Relaxed structures: P4/mmm TiAlN2(001) [rock salt (100)] on P6/mmm LaGa2(10-12)

9 cells of TiAlN2(001) on 2 of LaGa2(10-12), with [010] along [1-210]; the film is strained by −1.3% and −2.3% in the plane and +1.8% along its normal. The learned potential PET-MAD placed the film on the substrate, for up to three pairs of terminations. DFT then relaxed up to 6 Å on each side of the interface, with the rest of the substrate held and the rest of the film rigid, and the same atoms of each slab alone.

The interface (27 Al, 28 Ga, 14 La, 54 N and 27 Ti atoms), relaxed in r2SCAN+rVV10:
150
Lattice="8.5663 0 0 0 8.6544 0 0 0 38.4" pbc="T T F"
La 2.128 3.409 6.866
La 6.411 3.409 6.866
Ga 2.134 0.075 7.473
Ga 6.417 0.075 7.473
Ga 4.274 1.379 7.668
Ga 8.558 1.379 7.668
La 4.277 6.799 8.455
La 8.56 6.799 8.455
Ga 4.275 3.543 9.056
Ga 8.558 3.543 9.056
Ga 2.134 4.65 9.695
Ga 6.417 4.65 9.695
La 2.143 1.39 10.449
La 6.426 1.39 10.449
Ga 2.133 6.812 10.923
Ga 6.417 6.812 10.923
Ga 4.275 7.837 11.612
Ga 8.559 7.837 11.612
La 0 4.59 12.238
La 4.283 4.59 12.238
Ga 0 1.323 12.874
Ga 4.283 1.323 12.874
Ga 2.142 2.383 13.511
Ga 6.425 2.383 13.511
La 2.165 7.759 14.246
La 6.399 7.758 14.245
Ga 2.137 4.58 14.678
Ga 6.43 4.581 14.676
Ga 0 5.513 15.555
Ga 4.284 5.508 15.586
La 4.285 2.203 15.946
La 0.001 2.248 15.995
Ga 0.001 7.824 16.599
Ga 4.281 7.844 16.714
Ga 2.085 0.063 17.788
Ga 6.479 0.065 17.766
La 2.143 5.73 17.929
La 6.429 5.73 17.932
Ga 2.209 2.463 18.256
Ga 6.362 2.457 18.264
Ga 4.287 3.829 18.398
Ga 0.004 3.676 18.805
Ti 4.3 2.038 20.456
Ti 1.474 1.946 20.77
Ti 7.121 1.948 20.773
N 2.855 6.27 20.823
N 5.742 6.27 20.819
Ti 1.444 7.745 20.805
Ti 4.299 7.734 20.777
Ti 7.153 7.745 20.811
N 0.015 0.527 20.944
Ti 4.298 4.841 20.851
N 2.908 0.543 21.009
N 5.689 0.543 21.012
Ti 1.428 4.825 20.963
Ti 7.17 4.827 20.964
N 0.016 6.319 21.018
N 0.015 3.361 21.068
N 2.879 3.386 21.14
N 5.717 3.387 21.141
Al 0.016 0.53 22.973
Al 2.896 0.546 22.958
Al 5.7 0.547 22.96
Al 2.899 3.358 23.037
Al 5.697 3.359 23.038
Al 0.016 6.321 23.023
Al 2.878 6.295 23.005
Al 5.718 6.295 23.007
N 1.459 7.734 23.041
N 4.299 7.7 23.018
N 7.137 7.733 23.04
N 1.437 1.943 23.095
N 7.16 1.943 23.095
Al 0.015 3.361 23.051
N 1.444 4.869 23.082
N 4.298 4.879 23.089
N 7.152 4.869 23.083
N 4.298 1.94 23.151
N 0.015 0.515 25.23
N 2.872 0.514 25.244
N 5.725 0.514 25.243
Ti 1.446 1.95 25.201
Ti 4.298 1.952 25.214
Ti 7.151 1.95 25.201
N 0.015 3.402 25.212
N 2.87 3.403 25.224
N 5.726 3.403 25.224
Ti 1.442 4.852 25.185
Ti 4.298 4.852 25.191
Ti 7.155 4.852 25.186
N 0.015 6.295 25.221
N 2.871 6.292 25.227
N 5.726 6.292 25.227
Ti 1.447 7.737 25.183
Ti 4.298 7.732 25.189
Ti 7.15 7.737 25.183
Al 0.015 0.518 27.343
Al 2.871 0.518 27.343
Al 5.726 0.518 27.343
N 1.443 1.961 27.343
N 4.299 1.961 27.343
N 7.154 1.961 27.343
Al 0.015 3.403 27.343
Al 2.871 3.403 27.343
Al 5.726 3.403 27.343
N 1.443 4.846 27.343
N 4.299 4.846 27.343
N 7.154 4.846 27.343
Al 0.015 6.288 27.343
Al 2.871 6.288 27.343
Al 5.726 6.288 27.343
N 1.443 7.73 27.343
N 4.299 7.73 27.343
N 7.154 7.73 27.343
N 0.016 0.518 29.453
N 2.871 0.518 29.453
N 5.726 0.518 29.453
Ti 1.444 1.96 29.456
Ti 4.299 1.96 29.456
Ti 7.154 1.96 29.456
N 0.016 3.403 29.453
N 2.871 3.403 29.453
N 5.726 3.403 29.453
Ti 1.444 4.845 29.456
Ti 4.299 4.845 29.456
Ti 7.154 4.845 29.456
N 0.016 6.287 29.453
N 2.871 6.287 29.453
N 5.726 6.287 29.453
Ti 1.444 7.73 29.456
Ti 4.299 7.73 29.456
Ti 7.154 7.73 29.456
Al 0.015 0.521 31.561
Al 2.87 0.521 31.561
Al 5.725 0.521 31.561
N 1.439 1.961 31.646
N 4.295 1.961 31.646
N 7.15 1.961 31.646
Al 0.015 3.406 31.561
Al 2.87 3.406 31.561
Al 5.725 3.406 31.561
N 1.439 4.846 31.646
N 4.295 4.846 31.646
N 7.15 4.846 31.646
Al 0.015 6.291 31.561
Al 2.87 6.291 31.561
Al 5.725 6.291 31.561
N 1.439 7.731 31.646
N 4.295 7.731 31.646
N 7.15 7.731 31.646

The strained slab of P4/mmm TiAlN2(001) [rock salt (100)] alone (27 Al, 54 N and 27 Ti atoms), relaxed in r2SCAN+rVV10:
108
Lattice="8.5663 0 0 0 8.6544 0 0 0 24" pbc="T T F"
N 0.021 0.526 6.629
N 2.877 0.526 6.629
N 5.732 0.526 6.629
N 0.021 3.411 6.629
N 2.877 3.411 6.629
N 5.732 3.411 6.629
N 0.021 6.295 6.629
N 2.877 6.295 6.629
N 5.732 6.295 6.629
Ti 1.449 1.968 6.672
Ti 4.304 1.968 6.672
Ti 7.16 1.968 6.672
Ti 1.449 4.853 6.672
Ti 4.304 4.853 6.672
Ti 7.16 4.853 6.672
Ti 1.449 7.738 6.672
Ti 4.304 7.738 6.672
Ti 7.16 7.738 6.672
Al 0.021 0.526 8.745
Al 2.877 0.526 8.745
Al 5.732 0.526 8.745
N 1.449 1.968 8.745
N 4.305 1.968 8.745
N 7.16 1.968 8.745
Al 0.021 3.41 8.745
Al 2.877 3.41 8.745
Al 5.732 3.411 8.745
N 1.449 4.853 8.745
N 4.304 4.853 8.745
N 7.16 4.853 8.745
Al 0.021 6.295 8.745
Al 2.877 6.295 8.745
Al 5.732 6.295 8.746
N 1.449 7.738 8.745
N 4.304 7.738 8.745
N 7.16 7.738 8.745
N 0.022 0.526 10.876
N 2.877 0.526 10.876
N 5.732 0.526 10.876
Ti 1.449 1.968 10.879
Ti 4.305 1.968 10.879
Ti 7.16 1.968 10.879
N 0.022 3.41 10.876
N 2.877 3.41 10.876
N 5.732 3.411 10.876
Ti 1.449 4.853 10.879
Ti 4.304 4.853 10.879
Ti 7.16 4.853 10.879
N 0.021 6.296 10.876
N 2.877 6.295 10.876
N 5.732 6.295 10.876
Ti 1.45 7.737 10.879
Ti 4.304 7.738 10.879
Ti 7.16 7.738 10.879
Al 0.021 0.526 13.005
Al 2.877 0.526 13.005
Al 5.732 0.526 13.005
N 1.449 1.968 13.005
N 4.305 1.968 13.005
N 7.16 1.968 13.005
Al 0.021 3.41 13.005
Al 2.877 3.41 13.005
Al 5.732 3.41 13.005
N 1.449 4.853 13.005
N 4.305 4.853 13.005
N 7.16 4.853 13.005
Al 0.021 6.295 13.005
Al 2.877 6.295 13.005
Al 5.732 6.295 13.005
N 1.449 7.738 13.005
N 4.305 7.738 13.005
N 7.16 7.738 13.005
N 0.022 0.525 15.115
N 2.877 0.525 15.115
N 5.732 0.525 15.115
Ti 1.45 1.968 15.118
Ti 4.305 1.968 15.118
Ti 7.16 1.968 15.118
N 0.022 3.41 15.115
N 2.877 3.41 15.115
N 5.732 3.41 15.115
Ti 1.45 4.853 15.118
Ti 4.305 4.853 15.118
Ti 7.16 4.853 15.118
N 0.022 6.295 15.115
N 2.877 6.295 15.115
N 5.732 6.295 15.115
Ti 1.45 7.737 15.118
Ti 4.305 7.737 15.118
Ti 7.16 7.737 15.118
Al 0.021 0.528 17.223
Al 2.876 0.528 17.223
Al 5.731 0.528 17.223
Al 0.021 3.413 17.223
Al 2.876 3.413 17.223
Al 5.731 3.413 17.223
Al 0.021 6.298 17.223
Al 2.876 6.298 17.223
Al 5.731 6.298 17.223
N 1.445 1.969 17.308
N 4.301 1.969 17.308
N 7.156 1.969 17.308
N 1.445 4.854 17.308
N 4.301 4.854 17.308
N 7.156 4.854 17.308
N 1.445 7.738 17.308
N 4.301 7.738 17.308
N 7.156 7.738 17.308

The interface (27 Al, 28 Ga, 14 La, 54 N and 27 Ti atoms), relaxed in r2SCAN+rVV10:
150
Lattice="8.5663 0 0 0 8.6544 0 0 0 38.4" pbc="T T F"
Ga 2.138 8.523 6.804
Ga 6.421 8.523 6.804
Ga 4.279 1.042 7.351
Ga 8.562 1.042 7.351
La 4.281 6.599 7.519
La 8.564 6.599 7.519
Ga 4.28 3.385 8.354
Ga 8.563 3.385 8.354
Ga 2.138 4.506 8.948
Ga 6.421 4.506 8.948
La 2.144 1.42 9.554
La 6.427 1.42 9.554
Ga 2.139 6.849 9.839
Ga 6.422 6.849 9.839
Ga 4.28 7.809 10.702
Ga 8.563 7.809 10.702
La 0.004 4.635 11.395
La 4.287 4.635 11.395
Ga 0 1.323 11.975
Ga 4.283 1.323 11.975
Ga 2.142 2.383 12.611
Ga 6.425 2.383 12.611
La 2.142 7.77 13.248
La 6.425 7.77 13.248
Ga 2.133 4.467 13.954
Ga 6.435 4.467 13.954
Ga 4.284 5.511 14.539
Ga 0.001 5.537 14.59
La 4.284 2.307 15.191
La 0 2.315 15.313
Ga 4.283 7.62 15.714
Ga 0 7.631 15.875
Ga 6.411 0.149 16.331
Ga 2.155 0.15 16.329
La 2.128 5.486 17.171
La 6.439 5.486 17.17
Ga 2.185 2.212 17.956
Ga 6.38 2.21 17.957
Ga -0.001 3.435 18.481
Ga 4.284 3.493 18.555
La 4.28 8.583 18.6
La 0.002 0.129 18.766
Ti 2.819 1.887 20.792
Ti 5.731 1.887 20.796
Ti 8.558 4.754 20.92
Ti 2.87 4.761 21.046
Ti 5.679 4.762 21.041
N 1.389 0.452 21.244
N 4.275 0.462 21.181
N 7.161 0.452 21.244
Ti 8.558 1.969 21.183
N 1.41 6.195 21.197
N 4.275 6.228 21.214
N 7.139 6.194 21.195
Ti 2.791 7.637 21.208
Ti 5.758 7.637 21.21
N 1.445 3.343 21.309
N 4.274 3.304 21.273
N 7.105 3.344 21.308
Ti 8.557 7.601 21.388
Al 4.275 0.508 23.187
Al 4.274 3.301 23.218
Al 1.451 0.502 23.279
Al 7.098 0.502 23.28
N 5.695 1.891 23.349
Al 1.442 3.339 23.256
Al 7.108 3.34 23.255
N 2.853 4.79 23.32
N 5.696 4.789 23.32
Al 1.424 6.164 23.309
Al 4.275 6.205 23.268
Al 7.125 6.162 23.309
N 2.851 7.671 23.329
N 5.699 7.67 23.33
N 2.855 1.89 23.35
N 8.558 1.888 23.355
N 8.559 4.771 23.35
N 8.557 7.648 23.379
Ti 2.851 7.668 25.445
Ti 5.699 7.668 25.445
Ti 8.558 7.663 25.449
N 1.421 0.453 25.488
N 4.275 0.451 25.514
N 7.129 0.453 25.488
Ti 2.857 1.89 25.468
Ti 5.693 1.89 25.468
Ti 8.558 1.899 25.457
N 1.423 3.334 25.488
N 4.275 3.334 25.496
N 7.126 3.334 25.488
Ti 2.853 4.772 25.457
Ti 5.697 4.772 25.457
Ti 8.558 4.771 25.465
N 1.423 6.215 25.484
N 4.275 6.221 25.481
N 7.127 6.215 25.484
Al 1.419 0.449 27.606
Al 4.275 0.449 27.606
Al 7.13 0.449 27.606
N 2.847 1.891 27.606
N 5.702 1.891 27.606
N 8.558 1.891 27.606
Al 1.419 3.334 27.606
Al 4.275 3.334 27.606
Al 7.13 3.334 27.606
N 2.847 4.776 27.606
N 5.702 4.776 27.606
N 8.558 4.776 27.606
Al 1.419 6.219 27.606
Al 4.275 6.219 27.606
Al 7.13 6.219 27.606
N 2.847 7.661 27.606
N 5.702 7.661 27.606
N 8.558 7.661 27.606
N 1.419 0.449 29.716
N 4.275 0.449 29.716
N 7.13 0.449 29.716
Ti 2.847 1.891 29.719
Ti 5.703 1.891 29.719
Ti 8.558 1.891 29.719
N 1.419 3.333 29.716
N 4.275 3.333 29.716
N 7.13 3.333 29.716
Ti 2.847 4.776 29.719
Ti 5.703 4.776 29.719
Ti 8.558 4.776 29.719
N 1.419 6.218 29.716
N 4.275 6.218 29.716
N 7.13 6.218 29.716
Ti 2.847 7.661 29.719
Ti 5.703 7.661 29.719
Ti 8.558 7.661 29.719
Al 1.418 0.452 31.824
Al 4.274 0.452 31.824
Al 7.129 0.452 31.824
Al 1.418 3.337 31.824
Al 4.274 3.337 31.824
Al 7.129 3.337 31.824
Al 1.418 6.221 31.824
Al 4.274 6.221 31.824
Al 7.129 6.221 31.824
N 2.843 1.892 31.909
N 5.698 1.892 31.909
N 8.554 1.892 31.909
N 2.843 4.777 31.909
N 5.698 4.777 31.909
N 8.554 4.777 31.909
N 2.843 7.662 31.909
N 5.698 7.662 31.909
N 8.554 7.662 31.909

The interface (27 Al, 28 Ga, 14 La, 54 N and 27 Ti atoms), relaxed in r2SCAN+rVV10:
150
Lattice="8.5663 0 0 0 8.6544 0 0 0 38.4" pbc="T T F"
Ga 2.138 8.523 6.829
Ga 6.421 8.523 6.829
Ga 4.279 1.042 7.375
Ga 8.562 1.042 7.375
La 4.281 6.599 7.544
La 8.564 6.599 7.544
Ga 4.28 3.385 8.378
Ga 8.563 3.385 8.378
Ga 2.138 4.506 8.972
Ga 6.421 4.506 8.972
La 2.144 1.42 9.578
La 6.427 1.42 9.578
Ga 2.139 6.849 9.863
Ga 6.422 6.849 9.863
Ga 4.28 7.809 10.726
Ga 8.563 7.809 10.726
La 0.004 4.635 11.419
La 4.287 4.635 11.419
Ga 0 1.323 11.999
Ga 4.283 1.323 11.999
Ga 2.142 2.383 12.636
Ga 6.425 2.383 12.636
La 2.142 7.77 13.272
La 6.425 7.77 13.272
Ga 2.144 4.487 13.945
Ga 6.428 4.464 13.976
Ga 0.017 5.514 14.614
Ga 4.272 5.514 14.612
La 0.038 2.297 15.223
La 4.25 2.298 15.221
Ga 0.019 7.614 15.857
Ga 4.27 7.614 15.855
Ga 2.145 0.189 16.373
Ga 6.428 0.032 16.462
La 6.428 5.433 17.119
La 2.144 5.511 17.188
Ga 6.427 2.271 17.488
Ga 2.148 2.311 18.017
Ga 4.449 3.319 18.562
Ga 8.411 3.314 18.562
La 0.086 0.049 18.766
La 4.206 0.049 18.764
Al 2.152 1.994 20.783
Al 4.969 4.812 20.808
Al 7.902 4.815 20.806
Al 2.151 7.617 20.907
Al 5.018 2.023 21.003
Al 7.85 2.024 21.001
N 6.434 0.449 21.211
N 6.435 6.226 21.24
N 0.684 0.464 21.272
N 3.62 0.465 21.271
N 6.434 3.392 21.335
N 0.708 6.237 21.27
N 3.596 6.234 21.27
N 0.768 3.393 21.363
N 3.535 3.394 21.364
Al 2.151 4.812 21.407
Al 5.049 7.629 21.462
Al 7.821 7.631 21.464
Ti 0.764 0.503 23.304
Ti 3.54 0.502 23.304
Ti 6.435 3.396 23.326
Ti 6.435 0.529 23.396
Ti 0.703 3.353 23.378
Ti 3.601 3.353 23.378
N 2.152 4.81 23.443
Ti 0.723 6.255 23.445
Ti 3.581 6.255 23.445
N 5.016 7.696 23.436
N 7.855 7.696 23.437
N 5.009 1.931 23.524
N 7.862 1.931 23.526
Ti 6.435 6.183 23.457
N 2.152 7.695 23.536
N 2.152 1.937 23.575
N 5 4.8 23.587
N 7.871 4.8 23.587
Al 5.006 1.927 25.549
Al 7.865 1.927 25.549
N 0.714 0.477 25.598
N 3.591 0.477 25.598
N 6.435 0.473 25.589
Al 2.152 1.921 25.558
N 0.733 3.372 25.618
N 3.572 3.372 25.618
N 6.435 3.358 25.624
Al 2.152 4.799 25.566
Al 5.007 4.791 25.579
Al 7.864 4.791 25.578
N 0.727 6.255 25.602
N 3.577 6.254 25.602
N 6.435 6.272 25.602
Al 2.152 7.714 25.553
Al 5.004 7.709 25.55
Al 7.867 7.709 25.55
Ti 0.725 0.482 27.724
Ti 3.58 0.482 27.724
Ti 6.436 0.482 27.724
N 2.152 1.925 27.724
N 5.008 1.925 27.724
N 7.863 1.925 27.724
Ti 0.725 3.367 27.724
Ti 3.58 3.367 27.724
Ti 6.436 3.367 27.724
N 2.152 4.809 27.724
N 5.008 4.809 27.724
N 7.863 4.809 27.724
Ti 0.725 6.252 27.724
Ti 3.58 6.252 27.724
Ti 6.436 6.252 27.724
N 2.152 7.694 27.724
N 5.008 7.694 27.724
N 7.863 7.694 27.724
N 0.723 0.483 29.828
N 3.579 0.483 29.828
N 6.434 0.483 29.828
Al 2.153 1.926 29.827
Al 5.008 1.926 29.827
Al 7.864 1.926 29.827
N 0.723 3.368 29.828
N 3.579 3.368 29.828
N 6.434 3.368 29.828
Al 2.153 4.81 29.827
Al 5.008 4.81 29.827
Al 7.864 4.81 29.827
N 0.723 6.252 29.828
N 3.579 6.252 29.828
N 6.434 6.252 29.828
Al 2.153 7.695 29.827
Al 5.008 7.695 29.827
Al 7.864 7.695 29.827
Ti 0.723 0.482 31.86
Ti 3.579 0.482 31.86
Ti 6.434 0.482 31.86
N 2.151 1.925 31.925
N 5.007 1.925 31.925
N 7.862 1.925 31.925
Ti 0.723 3.367 31.86
Ti 3.579 3.367 31.86
Ti 6.434 3.367 31.86
N 2.151 4.81 31.925
N 5.007 4.81 31.925
N 7.862 4.81 31.925
Ti 0.723 6.252 31.86
Ti 3.579 6.252 31.86
Ti 6.434 6.252 31.86
N 2.151 7.695 31.925
N 5.007 7.695 31.925
N 7.862 7.695 31.925

The strained slab of P4/mmm TiAlN2(001) [rock salt (100)] alone (27 Al, 54 N and 27 Ti atoms), relaxed in r2SCAN+rVV10:
108
Lattice="8.5663 0 0 0 8.6544 0 0 0 24" pbc="T T F"
N 0.623 0.652 6.636
N 3.478 0.652 6.636
N 6.333 0.652 6.636
N 0.622 3.536 6.636
N 3.478 3.537 6.636
N 6.334 3.537 6.636
N 0.623 6.422 6.636
N 3.478 6.421 6.636
N 6.334 6.421 6.636
Al 2.051 2.094 6.738
Al 4.906 2.094 6.738
Al 7.761 2.094 6.738
Al 2.05 4.979 6.738
Al 4.906 4.979 6.738
Al 7.762 4.979 6.738
Al 2.051 7.864 6.738
Al 4.906 7.863 6.738
Al 7.761 7.864 6.738
Ti 0.623 0.651 8.832
Ti 3.479 0.652 8.832
Ti 6.334 0.651 8.832
N 2.051 2.094 8.835
N 4.906 2.094 8.835
N 7.762 2.094 8.835
Ti 0.623 3.536 8.832
Ti 3.479 3.536 8.832
Ti 6.334 3.536 8.832
N 2.051 4.979 8.835
N 4.906 4.979 8.835
N 7.762 4.979 8.835
Ti 0.623 6.421 8.832
Ti 3.479 6.421 8.832
Ti 6.334 6.421 8.832
N 2.051 7.864 8.835
N 4.906 7.864 8.835
N 7.762 7.864 8.835
N 0.623 0.651 10.985
N 3.479 0.651 10.985
N 6.334 0.651 10.985
Al 2.051 2.094 10.961
Al 4.907 2.094 10.961
Al 7.762 2.094 10.961
N 0.623 3.536 10.985
N 3.479 3.536 10.985
N 6.334 3.536 10.985
Al 2.051 4.979 10.961
Al 4.907 4.979 10.961
Al 7.762 4.979 10.961
N 0.624 6.421 10.985
N 3.479 6.421 10.985
N 6.334 6.421 10.985
Al 2.051 7.864 10.961
Al 4.907 7.863 10.961
Al 7.762 7.863 10.961
Ti 0.624 0.651 13.104
Ti 3.479 0.651 13.104
Ti 6.335 0.651 13.104
N 2.051 2.094 13.104
N 4.907 2.094 13.104
N 7.762 2.094 13.104
Ti 0.624 3.536 13.104
Ti 3.479 3.536 13.104
Ti 6.335 3.536 13.104
N 2.051 4.978 13.104
N 4.907 4.978 13.104
N 7.762 4.978 13.104
Ti 0.624 6.421 13.104
Ti 3.479 6.421 13.104
Ti 6.335 6.421 13.104
N 2.051 7.863 13.104
N 4.907 7.863 13.104
N 7.762 7.863 13.104
N 0.622 0.652 15.208
N 3.478 0.652 15.208
N 6.333 0.652 15.208
Al 2.052 2.095 15.207
Al 4.907 2.095 15.207
Al 7.763 2.095 15.207
N 0.622 3.537 15.208
N 3.478 3.537 15.208
N 6.333 3.537 15.208
Al 2.052 4.979 15.207
Al 4.907 4.979 15.207
Al 7.763 4.979 15.207
N 0.622 6.421 15.208
N 3.478 6.421 15.208
N 6.333 6.421 15.208
Al 2.052 7.864 15.207
Al 4.907 7.864 15.207
Al 7.763 7.864 15.207
Ti 0.622 0.651 17.24
Ti 3.478 0.651 17.24
Ti 6.333 0.651 17.24
Ti 0.622 3.536 17.24
Ti 3.478 3.536 17.24
Ti 6.333 3.536 17.24
Ti 0.622 6.421 17.24
Ti 3.478 6.421 17.24
Ti 6.333 6.421 17.24
N 2.05 2.095 17.306
N 4.905 2.095 17.306
N 7.761 2.095 17.306
N 2.05 4.979 17.306
N 4.905 4.979 17.306
N 7.761 4.979 17.306
N 2.05 7.864 17.306
N 4.905 7.864 17.306
N 7.761 7.864 17.306
